Relaxed point defects in Mg2Zr5O12 (P-1)

Each is one defect in a periodic cell, named by the atoms that it adds and removes. Nearby atoms may have rearranged, and its site needn't be the most stable one. Unless it was free, the lattice is the bulk crystal's, which may come from another functional.

Mg in place of one O atom (Mg13O71Zr30, charge +2), loosely relaxed in r2SCAN:
114
Lattice="-7.0228 6.0983 -0.0098 2.0419 2.3802 -12.0148 -11.1896 -6.0944 0.0055" pbc="T T T"
Mg -9.481 -0.654 -11.98
O -8.641 4.831 -11.571
O -2.578 4.794 -11.563
O -9.844 -2.654 -11.546
Mg -5.609 -1.79 -11.474
O -10.828 3.385 -11.498
O -4.761 3.389 -11.511
Mg -0.656 3.999 -11.455
Mg -6.619 4.208 -11.454
Zr -5.702 7.395 -10.982
Zr -4.727 1.313 -10.896
O -12.904 1.45 -10.93
O -6.743 1.608 -10.871
O -0.699 1.599 -10.95
Zr -10.903 1.401 -10.819
O -10.136 -0.424 -10.059
O -5.267 5.579 -10.061
O -4.3 -0.539 -10.047
Zr -3.579 4.332 -9.88
Zr -9.571 4.354 -9.843
Zr -8.48 -1.856 -9.723
O -15.448 2.201 -9.738
O -9.395 2.318 -9.661
O -3.288 2.297 -9.72
O -6.368 -2.245 -9.479
O -7.279 3.872 -9.351
O -1.103 3.869 -9.407
Zr -13.587 1.781 -9.027
Zr -7.492 1.858 -9.005
Zr -1.397 1.867 -9.02
O -13.853 -0.249 -8.613
O -11.595 1.309 -8.614
O -5.517 1.322 -8.554
O -8.734 5.895 -8.605
O -7.689 -0.247 -8.526
O 0.533 1.32 -8.525
Zr -11.394 -0.782 -8.206
Zr -5.391 -0.739 -8.171
Zr -6.333 5.36 -8.172
O -9.681 -1.986 -7.943
O -10.666 4.141 -7.943
O -4.593 4.147 -7.936
O -14.439 1.891 -7.097
O -8.357 1.916 -7.061
O -2.321 1.935 -7.107
Mg -10.457 2.255 -7.112
Mg -4.413 2.258 -7.102
Mg -9.527 -3.866 -7.033
O -6.494 -1.503 -6.577
O -12.544 -1.429 -6.594
Zr -14.581 -0.521 -6.624
Zr -8.488 -0.541 -6.579
Zr -2.456 -0.515 -6.62
O -7.462 4.689 -6.563
O -10.386 0.153 -6.525
O -4.362 0.154 -6.507
O -5.287 6.258 -6.477
O -10.878 -3.878 -5.474
O -11.808 2.211 -5.545
O -5.738 2.231 -5.521
O -8.725 -2.316 -5.429
Zr -13.709 2.882 -5.393
Zr -7.628 2.948 -5.415
Zr -1.595 2.889 -5.428
O -9.654 3.84 -5.448
O -3.578 3.85 -5.445
Mg -11.741 0.132 -4.96
Mg -5.67 0.113 -4.924
O -7.748 0.408 -4.917
O -13.844 0.474 -4.919
O -1.732 0.491 -4.948
Mg -6.643 6.223 -4.913
O -11.61 -1.751 -4.057
O -5.498 -1.773 -4.075
O -6.435 4.342 -4.085
Zr -10.776 3.122 -3.858
Zr -9.871 -2.955 -3.801
Zr -4.698 3.107 -3.849
O -4.567 1.036 -3.481
O -10.612 1.06 -3.475
O -2.397 2.606 -3.469
O -7.418 -3.477 -3.395
O -16.69 1.062 -3.399
O -8.375 2.594 -3.447
Zr -8.658 0.535 -3.033
Zr -2.61 0.492 -3.008
Zr -14.692 0.579 -2.99
O -8.961 -1.47 -2.657
O -14.935 -1.472 -2.565
O -9.859 4.588 -2.636
Zr -12.778 -1.934 -2.257
O -0.707 0.039 -2.347
O -12.834 0.115 -2.274
O -6.796 0.083 -2.279
Zr -7.522 4.108 -2.18
Zr -6.517 -1.955 -2.135
O -11.874 2.873 -1.968
O -5.791 2.886 -1.988
O -11.107 -3.293 -1.94
Zr -10.361 -5.155 -1.191
O -9.369 0.751 -1.076
O -3.322 0.833 -1.142
O -15.376 0.955 -1.081
Zr -11.401 1.073 -1.059
Zr -5.348 1.061 -1.094
Mg -9.354 -1.377 -0.629
Mg -10.482 4.253 -0.559
Mg -15.602 -1.935 -0.536
O -5.318 -1.025 -0.498
O -8.453 3.619 -0.463
O -6.254 5.059 -0.533
O -13.451 -2.564 -0.401
O -7.555 -2.392 -0.446
O -11.374 -1.065 -0.437

Mg in place of one O atom (Mg13O71Zr30, charge +4), loosely relaxed in r2SCAN:
114
Lattice="-7.0228 6.0983 -0.0098 2.0419 2.3802 -12.0148 -11.1896 -6.0944 0.0055" pbc="T T T"
O -8.017 -1.622 -11.6
O -4.964 3.176 -11.537
O -2.761 4.778 -11.538
O -8.735 4.908 -11.499
O -10.82 3.274 -11.438
Mg -12.717 3.957 -11.407
Mg -0.784 4.156 -11.376
Mg -6.71 4.366 -11.38
O -6.884 1.336 -10.964
O -12.919 1.573 -10.972
Zr -10.894 1.171 -10.908
O -0.465 1.922 -10.949
Zr -5.653 7.223 -10.866
Zr -4.687 1.071 -10.779
O -10.399 -0.806 -10.13
O -5.367 5.406 -10.079
O -4.326 -0.723 -10.024
O -3.244 2.155 -9.806
O -15.544 2.311 -9.81
Zr -9.594 4.2 -9.811
Zr -3.607 4.199 -9.817
Zr -8.558 -1.763 -9.672
O -9.408 2.117 -9.678
O -6.381 -2.281 -9.36
O -7.351 3.797 -9.387
O -1.378 3.874 -9.301
Zr -13.64 1.76 -9.045
Zr -7.494 1.806 -9.039
Zr -1.395 1.821 -8.99
O -11.674 1.167 -8.658
O -14.103 -0.233 -8.621
O -5.492 1.226 -8.641
O 0.549 1.209 -8.57
O -8.75 5.852 -8.613
O -7.76 -0.252 -8.543
Zr -11.442 -0.859 -8.155
Zr -5.373 -0.835 -8.121
Zr -6.376 5.265 -8.132
O -9.705 -2.014 -7.879
O -4.666 4.016 -7.931
O -10.655 4.076 -7.908
Mg -9.563 -3.93 -7.069
O -8.36 1.885 -7.086
O -2.284 1.924 -7.115
O -14.52 2.01 -7.134
Mg -10.501 2.178 -7.148
Mg -4.418 2.188 -7.047
O -12.6 -1.438 -6.565
Zr -14.633 -0.606 -6.605
Zr -8.522 -0.48 -6.584
Zr -2.445 -0.532 -6.603
O -7.488 4.643 -6.555
O -6.534 -1.42 -6.536
O -4.352 0.144 -6.492
O -10.434 0.162 -6.536
O -5.322 6.199 -6.483
O -11.861 2.293 -5.613
O -10.85 -3.877 -5.482
O -5.74 2.215 -5.49
Zr -13.753 2.911 -5.425
Zr -7.647 2.895 -5.391
Zr -1.597 2.852 -5.35
O -3.593 3.78 -5.432
O -9.642 3.853 -5.417
O -8.734 -2.121 -5.317
Mg -11.818 0.071 -5.012
O -13.872 0.501 -4.996
Mg -5.682 0.12 -4.92
O -7.744 0.51 -4.932
O -1.755 0.513 -4.927
Mg -6.662 6.216 -4.9
O -11.655 -1.799 -4.067
O -6.493 4.326 -4.058
O -5.521 -1.747 -4.048
Zr -10.803 3.128 -3.891
Zr -9.864 -2.922 -3.808
Zr -4.742 3.121 -3.798
O -10.651 1.047 -3.678
O -7.492 -3.458 -3.422
O -16.691 1.044 -3.438
O -4.664 1.028 -3.367
O -8.43 2.581 -3.43
O -2.407 2.58 -3.394
Zr -8.797 0.518 -3.195
Zr -14.658 0.525 -3.054
Zr -2.664 0.508 -2.968
O -14.992 -1.462 -2.607
O -9.892 4.588 -2.604
O -9.13 -1.398 -2.445
O -12.814 0.079 -2.317
O -0.754 0.06 -2.317
O -6.96 0.02 -2.171
Zr -7.61 4.101 -2.173
Zr -6.485 -2.06 -2.147
Zr -12.706 -1.985 -2.126
O -10.999 -3.278 -1.961
O -11.911 2.782 -2.021
O -5.859 2.913 -1.924
Zr -10.309 -5.142 -1.348
O -15.332 0.945 -1.182
O -9.446 1.05 -1.169
O -3.36 0.859 -1.081
Zr -5.401 1.035 -1.103
Zr -11.482 1.05 -0.995
Mg -8.266 -0.323 -0.675
O -7.602 -2.414 -0.462
Mg -9.871 -2.265 -0.503
Mg -15.686 -1.913 -0.546
Mg -3.437 -1.753 -0.511
O -11.471 -1.082 -0.477
O -5.325 -1.081 -0.49
O -6.346 5.168 -0.463
O -13.661 -2.553 -0.417
O -8.505 3.662 -0.416

Mg in place of one O atom (Mg13O71Zr30, charge -2), loosely relaxed in r2SCAN:
114
Lattice="-7.0228 6.0983 -0.0098 2.0419 2.3802 -12.0148 -11.1896 -6.0944 0.0055" pbc="T T T"
O -8.677 4.83 -11.561
O -2.654 4.893 -11.556
O -7.687 -1.267 -11.495
O -10.815 3.366 -11.479
O -4.798 3.368 -11.483
Mg -12.672 4.134 -11.472
Mg -6.67 4.149 -11.516
Mg -0.594 4.184 -11.502
O -9.926 -2.716 -11.393
Zr -10.833 1.282 -10.955
O -0.775 1.524 -11.012
O -12.854 1.567 -10.989
Zr -4.753 1.255 -10.911
O -6.775 1.457 -10.887
Zr -5.747 7.409 -10.929
O -10.34 -0.506 -10.009
O -4.19 -0.492 -9.956
O -5.152 5.599 -10.046
Zr -9.576 4.288 -9.864
Zr -8.676 -1.768 -9.774
O -9.353 2.234 -9.755
Zr -3.491 4.335 -9.811
O -15.437 2.277 -9.725
O -3.338 2.263 -9.682
O -7.218 3.816 -9.453
O -1.225 3.846 -9.453
O -6.264 -2.222 -9.36
Zr -13.566 1.82 -9.053
Zr -1.428 1.817 -9.108
Zr -7.498 1.806 -8.983
O 0.536 1.344 -8.721
O -13.786 -0.234 -8.569
O -11.59 1.338 -8.642
O -8.644 5.829 -8.645
O -7.833 -0.238 -8.508
O -5.55 1.272 -8.506
Zr -6.319 5.356 -8.308
Zr -11.506 -0.737 -8.22
Zr -5.36 -0.776 -8.132
O -9.801 -2.016 -7.944
O -10.623 4.147 -7.899
O -4.574 4.077 -7.915
O -14.271 2.114 -7.163
Mg -10.489 2.241 -7.182
Mg -9.41 -3.832 -7.119
O -2.103 1.792 -7.106
O -8.458 2.086 -7.137
Mg -4.393 2.227 -7.056
O -5.161 6.381 -6.847
O -12.565 -1.525 -6.599
Zr -2.349 -0.46 -6.601
O -10.449 0.187 -6.585
O -7.348 4.741 -6.602
O -6.456 -1.319 -6.452
O -4.258 0.225 -6.472
Zr -14.613 -0.729 -6.404
Zr -8.568 -0.58 -6.435
O -8.652 -2.468 -5.643
O -5.803 2.405 -5.615
O -11.698 2.289 -5.532
O -3.446 3.48 -5.469
Zr -13.627 2.889 -5.403
Zr -7.738 2.88 -5.379
Zr -1.466 2.861 -5.433
O -9.617 3.978 -5.367
O -10.746 -3.992 -5.275
Mg -6.256 5.858 -5.279
Mg -5.67 0.167 -4.961
O -13.733 0.529 -5.005
O -7.717 0.675 -5.007
Mg -11.68 0.183 -4.927
O -1.599 0.448 -4.844
O -11.604 -1.663 -4.101
O -6.743 4.324 -4.071
O -5.486 -1.738 -4.029
Zr -9.655 -2.482 -3.863
Zr -4.872 3.394 -3.914
Zr -10.738 3.146 -3.796
O -4.545 1.219 -3.627
Mg -11.311 -4.74 -3.471
O -7.494 -3.487 -3.474
O -10.715 1.097 -3.402
O -1.924 2.457 -3.38
O -8.546 2.599 -3.402
Zr -14.855 0.467 -3.127
Zr -8.721 0.461 -3.08
Zr -2.79 0.538 -2.998
O -14.841 -1.619 -2.597
O -9.88 4.646 -2.544
O -6.758 0.128 -2.389
O -8.764 -1.503 -2.304
O -12.92 0.098 -2.271
O -10.862 -3.282 -2.066
Zr -12.629 -1.942 -2.144
Zr -6.56 -1.931 -2.105
O -0.856 0.181 -2.116
Zr -7.612 4.196 -2.119
O -5.895 2.949 -2.021
O -11.861 2.936 -1.938
O -15.404 0.853 -1.154
O -9.429 0.841 -1.128
O -3.449 0.959 -1.141
Zr -11.434 1.064 -1.125
Zr -5.471 1.156 -1.064
Zr -10.37 -5.043 -0.931
Mg -15.6 -1.846 -0.566
Mg -10.562 4.198 -0.565
Mg -9.52 -1.884 -0.467
O -11.392 -1.056 -0.544
O -5.368 -0.96 -0.519
O -6.3 5.08 -0.498
O -7.391 -2.555 -0.357
O -13.545 -2.51 -0.421
O -8.466 3.586 -0.417

Mg in place of one O atom (Mg13O71Zr30, charge -4), loosely relaxed in r2SCAN:
114
Lattice="-7.0228 6.0983 -0.0098 2.0419 2.3802 -12.0148 -11.1896 -6.0944 0.0055" pbc="T T T"
O -8.743 4.836 -11.63
O -10.829 3.328 -11.492
O -4.768 3.357 -11.486
Mg -6.64 4.168 -11.466
O -2.588 4.796 -11.536
O -9.894 -2.678 -11.425
O -7.601 -1.227 -11.419
Mg -0.581 4.178 -11.402
Mg -5.58 -1.806 -11.344
Zr -10.833 1.249 -11.004
Zr -4.731 1.296 -10.918
O -12.857 1.384 -10.862
O -6.763 1.472 -10.912
O -0.774 1.607 -10.94
Zr -5.779 7.42 -10.867
O -4.29 -0.553 -10.054
O -5.223 5.571 -10.052
O -10.416 -0.52 -10.035
Zr -9.61 4.236 -9.901
Zr -8.706 -1.742 -9.839
Zr -3.555 4.298 -9.787
O -9.389 2.161 -9.73
O -3.289 2.243 -9.722
O -15.425 2.335 -9.674
O -7.334 3.807 -9.54
O -6.168 -2.296 -9.325
O -1.216 3.872 -9.309
Zr -13.538 1.836 -9.009
Zr -7.483 1.825 -9.027
Zr -1.404 1.824 -8.875
O 0.597 1.446 -8.802
O -8.764 5.832 -8.826
O -7.724 -0.26 -8.618
O -5.526 1.309 -8.551
O -13.876 -0.221 -8.535
O -11.623 1.301 -8.433
Zr -6.478 5.361 -8.257
Zr -5.315 -0.761 -8.136
Zr -11.502 -0.743 -8.098
O -10.596 4.086 -7.965
O -9.669 -1.876 -7.925
O -4.604 4.084 -7.936
Mg -9.432 -3.789 -7.334
O -8.387 1.779 -7.096
O -14.424 2.006 -7.085
O -2.389 2.029 -7.074
Mg -4.403 2.245 -7.086
Mg -10.475 2.249 -7.027
O -5.277 6.373 -6.84
O -7.444 4.318 -6.741
Zr -9.305 5.545 -6.713
Zr -8.491 -0.499 -6.61
O -6.47 -1.366 -6.529
O -12.615 -1.321 -6.501
Zr -14.628 -0.493 -6.536
O -4.269 0.131 -6.54
O -10.402 0.158 -6.417
O -10.875 -3.543 -5.952
Mg -6.884 6.746 -5.79
O -5.71 2.161 -5.496
O -11.812 2.296 -5.482
O -8.632 -2.152 -5.36
Zr -7.677 2.79 -5.359
Zr -13.784 2.903 -5.354
O -9.607 3.755 -5.431
O -3.633 3.894 -5.391
Zr -1.563 2.97 -5.279
Mg -5.595 0.101 -4.954
O -1.788 0.553 -4.965
Mg -11.767 0.127 -4.913
O -13.758 0.534 -4.922
O -7.778 0.538 -4.889
O -6.627 4.188 -4.085
O -11.564 -1.72 -4.045
O -5.519 -1.723 -4.037
Zr -9.861 -3.144 -3.854
Zr -4.735 3.072 -3.826
Zr -10.773 3.151 -3.817
Mg -6.061 5.965 -3.512
O -7.48 -3.471 -3.37
O -10.677 1.042 -3.427
O -4.517 0.999 -3.406
O -8.51 2.557 -3.338
O -2.634 2.809 -3.281
Zr -8.72 0.444 -2.978
Zr -2.443 0.654 -2.969
Zr -14.717 0.625 -2.931
O -15.615 -1.216 -2.724
O -8.864 -1.512 -2.556
O -9.835 4.674 -2.606
Zr -6.594 -1.91 -2.155
O -12.877 -0.045 -2.236
O -0.573 -0.025 -2.243
O -6.818 0.139 -2.248
Zr -12.398 -2.082 -2.131
Zr -7.616 4.007 -2.068
O -11.949 2.86 -2.016
O -5.874 2.821 -1.943
O -10.75 -3.201 -1.765
O -9.401 0.857 -1.091
O -3.231 0.907 -1.097
Zr -11.433 1.063 -1.119
Zr -5.273 1.056 -1.066
Zr -10.252 -5.053 -0.878
O -15.281 0.838 -0.909
O -13.611 -2.459 -0.528
Mg -15.65 -1.874 -0.518
Mg -9.492 -1.901 -0.538
Mg -3.481 -1.82 -0.495
O -11.344 -1.031 -0.474
O -5.314 -1.008 -0.535
O -7.453 -2.473 -0.429
O -8.526 3.589 -0.377
O -6.286 5.04 -0.392

Mg in place of one O atom (Mg13O71Zr30, charge +3, atomic moments summing to 0.4 μB), loosely relaxed in r2SCAN:
114
Lattice="-7.0228 6.0983 -0.0098 2.0419 2.3802 -12.0148 -11.1896 -6.0944 0.0055" pbc="T T T"
Mg -9.508 -0.621 -11.986
O -9.708 -2.578 -11.57
O -8.643 4.845 -11.576
O -2.569 4.78 -11.561
Mg -5.547 -1.795 -11.466
O -10.812 3.376 -11.506
O -4.766 3.379 -11.496
Mg -0.644 3.977 -11.455
Mg -6.618 4.212 -11.452
O -0.641 1.666 -10.967
Zr -5.67 7.367 -10.979
Zr -4.739 1.308 -10.886
O -12.904 1.461 -10.933
O -6.771 1.567 -10.865
Zr -10.901 1.412 -10.81
O -4.305 -0.554 -10.064
O -10.116 -0.423 -10.055
O -5.249 5.58 -10.06
Zr -3.562 4.319 -9.874
Zr -9.562 4.357 -9.845
Zr -8.536 -1.853 -9.66
O -15.467 2.202 -9.713
O -9.396 2.324 -9.651
O -3.269 2.286 -9.732
O -6.397 -2.23 -9.521
O -7.27 3.875 -9.361
O -1.086 3.873 -9.401
Zr -13.591 1.787 -9.03
Zr -7.493 1.864 -8.999
Zr -1.384 1.866 -9.016
O -13.825 -0.252 -8.603
O -11.596 1.315 -8.622
O -5.51 1.322 -8.574
O -8.735 5.897 -8.613
O -7.696 -0.24 -8.522
O 0.534 1.306 -8.516
Zr -11.433 -0.762 -8.181
Zr -5.392 -0.741 -8.181
Zr -6.325 5.354 -8.166
O -10.673 4.142 -7.951
O -9.673 -1.993 -7.939
O -4.579 4.147 -7.936
O -14.437 1.89 -7.097
O -8.359 1.912 -7.057
O -2.311 1.951 -7.117
Mg -10.457 2.262 -7.109
Mg -4.407 2.254 -7.109
Mg -9.525 -3.88 -7.023
O -6.498 -1.51 -6.593
O -12.538 -1.422 -6.569
Zr -14.58 -0.523 -6.61
Zr -8.484 -0.524 -6.573
Zr -2.462 -0.519 -6.627
O -7.464 4.693 -6.563
O -10.388 0.151 -6.526
O -4.364 0.158 -6.519
O -5.284 6.253 -6.472
O -10.872 -3.878 -5.468
O -11.812 2.205 -5.543
O -5.734 2.235 -5.529
O -9.661 3.844 -5.45
O -8.724 -2.306 -5.429
Zr -13.711 2.885 -5.393
Zr -7.625 2.948 -5.422
Zr -1.595 2.871 -5.414
O -3.567 3.849 -5.432
Mg -11.743 0.124 -4.953
O -1.744 0.504 -4.96
Mg -5.669 0.111 -4.935
O -7.736 0.413 -4.917
O -13.855 0.477 -4.897
Mg -6.652 6.21 -4.921
O -5.513 -1.777 -4.076
O -6.434 4.329 -4.085
O -11.608 -1.765 -4.03
Zr -10.788 3.12 -3.861
Zr -4.704 3.109 -3.851
Zr -9.849 -2.952 -3.81
O -4.575 1.029 -3.489
O -10.622 1.056 -3.462
O -8.388 2.592 -3.463
O -7.451 -3.472 -3.395
O -16.699 1.044 -3.411
O -2.39 2.597 -3.447
Zr -8.655 0.54 -3.046
Zr -2.641 0.475 -3.029
Zr -14.691 0.592 -2.972
O -8.964 -1.455 -2.669
O -14.94 -1.463 -2.553
O -9.874 4.576 -2.626
O -0.709 -0.003 -2.403
Zr -12.788 -1.931 -2.255
O -6.803 0.083 -2.266
O -12.851 0.114 -2.245
Zr -7.536 4.063 -2.188
Zr -6.531 -1.955 -2.131
O -11.899 2.866 -1.977
O -5.796 2.869 -1.987
O -11.056 -3.297 -1.879
Zr -10.408 -5.214 -1.295
O -3.311 0.828 -1.15
O -9.358 0.763 -1.078
O -15.444 1.015 -1.06
Zr -11.391 1.087 -1.07
Zr -5.35 1.05 -1.084
Mg -9.347 -1.298 -0.663
Mg -10.474 4.273 -0.55
Mg -15.599 -1.95 -0.532
O -5.327 -1.037 -0.492
O -8.452 3.612 -0.457
O -6.261 5.045 -0.548
O -13.453 -2.565 -0.394
O -7.597 -2.397 -0.446
O -11.359 -1.063 -0.429

Mg in place of one O atom (Mg13O71Zr30, charge +1, atomic moments summing to 0.8 μB), loosely relaxed in r2SCAN:
114
Lattice="-7.0228 6.0983 -0.0098 2.0419 2.3802 -12.0148 -11.1896 -6.0944 0.0055" pbc="T T T"
Mg -9.47 -0.665 -11.977
O -8.639 4.829 -11.567
O -2.576 4.79 -11.57
O -9.843 -2.654 -11.548
Mg -5.613 -1.786 -11.471
O -10.826 3.394 -11.496
O -4.76 3.39 -11.516
Mg -0.654 3.999 -11.458
Mg -6.617 4.211 -11.455
O -0.71 1.595 -10.952
Zr -5.697 7.41 -10.987
Zr -4.725 1.319 -10.894
O -12.919 1.443 -10.926
O -6.74 1.615 -10.87
Zr -10.912 1.386 -10.812
O -10.156 -0.432 -10.056
O -5.272 5.574 -10.061
O -4.289 -0.529 -10.044
Zr -3.574 4.345 -9.88
Zr -9.577 4.346 -9.845
Zr -8.501 -1.859 -9.711
O -15.451 2.179 -9.744
O -9.391 2.31 -9.666
O -3.294 2.306 -9.716
O -6.348 -2.227 -9.494
O -1.117 3.868 -9.413
O -7.277 3.87 -9.348
Zr -13.584 1.822 -9.022
Zr -7.496 1.853 -9
Zr -1.4 1.867 -9.025
O -13.85 -0.239 -8.618
O -11.596 1.33 -8.592
O -5.517 1.324 -8.553
O -8.736 5.895 -8.607
O -7.687 -0.242 -8.519
O 0.525 1.322 -8.518
Zr -11.399 -0.766 -8.224
Zr -5.397 -0.743 -8.174
Zr -6.333 5.361 -8.177
O -9.699 -1.981 -7.897
O -10.663 4.141 -7.937
O -4.59 4.149 -7.939
O -14.447 1.88 -7.086
O -8.356 1.931 -7.06
O -2.323 1.937 -7.108
Mg -10.457 2.254 -7.103
Mg -4.412 2.26 -7.103
Mg -9.53 -3.864 -7.027
O -6.484 -1.515 -6.577
O -12.56 -1.421 -6.597
Zr -8.499 -0.564 -6.588
Zr -14.575 -0.504 -6.635
Zr -2.457 -0.515 -6.625
O -7.464 4.689 -6.566
O -10.384 0.161 -6.523
O -4.36 0.157 -6.505
O -5.291 6.256 -6.481
O -10.883 -3.878 -5.478
O -11.805 2.214 -5.537
O -5.739 2.23 -5.524
O -8.71 -2.326 -5.413
Zr -13.713 2.87 -5.384
Zr -7.628 2.949 -5.412
Zr -1.593 2.906 -5.43
O -9.655 3.84 -5.443
O -3.584 3.86 -5.447
Mg -11.738 0.131 -4.97
O -1.73 0.483 -4.951
Mg -5.675 0.11 -4.929
O -7.75 0.404 -4.917
O -13.839 0.481 -4.918
Mg -6.644 6.224 -4.921
O -5.497 -1.773 -4.07
O -11.61 -1.748 -4.077
O -6.432 4.342 -4.091
Zr -10.774 3.121 -3.852
Zr -4.692 3.107 -3.85
Zr -9.873 -2.961 -3.794
O -4.569 1.034 -3.487
O -10.608 1.056 -3.482
O -2.398 2.606 -3.477
O -7.41 -3.485 -3.383
O -16.687 1.059 -3.427
O -8.373 2.594 -3.444
Zr -8.656 0.533 -3.035
Zr -2.608 0.494 -3.016
Zr -14.701 0.563 -2.986
O -8.956 -1.472 -2.652
O -14.939 -1.48 -2.559
O -9.865 4.591 -2.636
O -0.715 0.049 -2.345
O -12.833 0.119 -2.275
O -6.793 0.077 -2.279
Zr -12.76 -1.936 -2.249
Zr -7.509 4.117 -2.173
Zr -6.515 -1.963 -2.132
O -11.107 -3.289 -1.958
O -11.869 2.87 -1.965
O -5.789 2.878 -1.995
Zr -10.347 -5.161 -1.196
O -9.366 0.747 -1.076
O -3.321 0.837 -1.148
O -15.361 0.965 -1.083
Zr -11.404 1.062 -1.052
Zr -5.347 1.058 -1.095
Mg -9.354 -1.382 -0.625
Mg -10.477 4.245 -0.559
Mg -15.599 -1.938 -0.536
O -5.311 -1.025 -0.497
O -8.456 3.615 -0.468
O -6.257 5.036 -0.532
O -13.454 -2.569 -0.401
O -7.55 -2.386 -0.439
O -11.374 -1.069 -0.448

Mg in place of one O atom (Mg13O71Zr30, charge -1, atomic moments summing to 0.7 μB), relaxed in r2SCAN:
114
Lattice="-7.0228 6.0983 -0.0098 2.0419 2.3802 -12.0148 -11.1896 -6.0944 0.0055" pbc="T T T"
O -8.683 4.841 -11.575
O -7.685 -1.273 -11.51
O -10.815 3.364 -11.485
O -4.781 3.373 -11.471
Mg -12.677 4.123 -11.48
Mg -6.656 4.163 -11.509
Mg -0.592 4.214 -11.489
O -2.639 4.899 -11.539
O -9.931 -2.707 -11.409
Zr -10.838 1.283 -10.952
O -0.767 1.523 -11.002
O -12.854 1.565 -10.95
Zr -4.723 1.257 -10.921
O -6.753 1.468 -10.904
Zr -5.743 7.406 -10.931
O -10.389 -0.517 -10.009
O -4.139 -0.478 -9.962
O -5.164 5.597 -10.043
Zr -9.546 4.289 -9.87
Zr -8.713 -1.779 -9.816
O -9.345 2.228 -9.756
O -15.425 2.286 -9.755
Zr -3.49 4.339 -9.8
O -3.329 2.27 -9.675
O -7.229 3.824 -9.474
O -6.224 -2.215 -9.362
O -1.233 3.858 -9.418
Zr -1.421 1.822 -9.1
Zr -7.466 1.827 -9.029
Zr -13.57 1.853 -9.016
O 0.552 1.374 -8.716
O -7.836 -0.231 -8.613
O -11.598 1.348 -8.587
O -8.608 5.829 -8.631
O -13.803 -0.208 -8.529
O -5.538 1.263 -8.512
Zr -6.324 5.369 -8.31
Zr -5.291 -0.78 -8.154
Zr -11.532 -0.715 -8.196
O -9.757 -1.964 -7.922
O -10.575 4.138 -7.907
O -4.585 4.066 -7.915
O -14.379 2.219 -7.151
Mg -9.452 -3.82 -7.116
O -2.067 1.779 -7.09
O -8.435 1.906 -7.122
Mg -10.492 2.254 -7.128
Mg -4.391 2.209 -7.047
O -5.19 6.371 -6.843
Zr -8.536 -0.444 -6.652
O -12.581 -1.513 -6.581
Zr -2.315 -0.483 -6.594
O -7.343 4.65 -6.619
O -6.451 -1.248 -6.504
O -10.47 0.179 -6.526
O -4.214 0.206 -6.472
Zr -14.643 -0.753 -6.409
O -5.821 2.299 -5.598
O -8.643 -2.192 -5.523
O -11.77 2.311 -5.53
O -3.464 3.447 -5.484
Zr -7.742 2.809 -5.357
Zr -1.456 2.881 -5.441
Zr -13.678 2.989 -5.412
O -9.612 3.882 -5.41
O -10.72 -3.963 -5.294
Mg -6.274 5.793 -5.292
Mg -5.682 0.178 -4.979
O -13.78 0.517 -5.026
O -7.812 0.583 -4.951
Mg -11.75 0.194 -4.919
O -1.547 0.386 -4.833
O -11.582 -1.656 -4.093
O -6.733 4.267 -4.079
O -5.505 -1.707 -4.036
Zr -4.861 3.357 -3.904
Zr -9.658 -2.551 -3.809
Zr -10.765 3.14 -3.812
O -4.545 1.199 -3.606
O -7.502 -3.486 -3.483
Mg -0.141 1.318 -3.517
O -10.7 1.089 -3.438
O -1.918 2.447 -3.406
O -8.534 2.586 -3.365
Zr -14.861 0.466 -3.15
Zr -8.733 0.487 -2.997
Zr -2.788 0.527 -2.988
O -14.836 -1.626 -2.619
O -9.885 4.636 -2.564
O -8.733 -1.507 -2.309
O -12.921 0.11 -2.3
O -6.769 0.153 -2.339
Zr -12.64 -1.934 -2.159
O -10.881 -3.29 -2.065
Zr -6.554 -1.918 -2.104
O -0.834 0.166 -2.131
Zr -7.6 4.182 -2.119
O -11.875 2.923 -1.964
O -5.875 2.953 -2.004
O -15.414 0.818 -1.161
O -9.441 0.848 -1.104
O -3.42 0.957 -1.13
Zr -11.467 1.069 -1.114
Zr -5.448 1.164 -1.049
Zr -10.376 -5.044 -0.941
Mg -15.596 -1.825 -0.55
O -11.394 -1.051 -0.557
Mg -10.547 4.206 -0.567
Mg -9.513 -1.881 -0.462
O -5.349 -0.964 -0.522
O -6.302 5.081 -0.497
O -7.384 -2.561 -0.358
O -13.552 -2.486 -0.428
O -8.465 3.586 -0.422
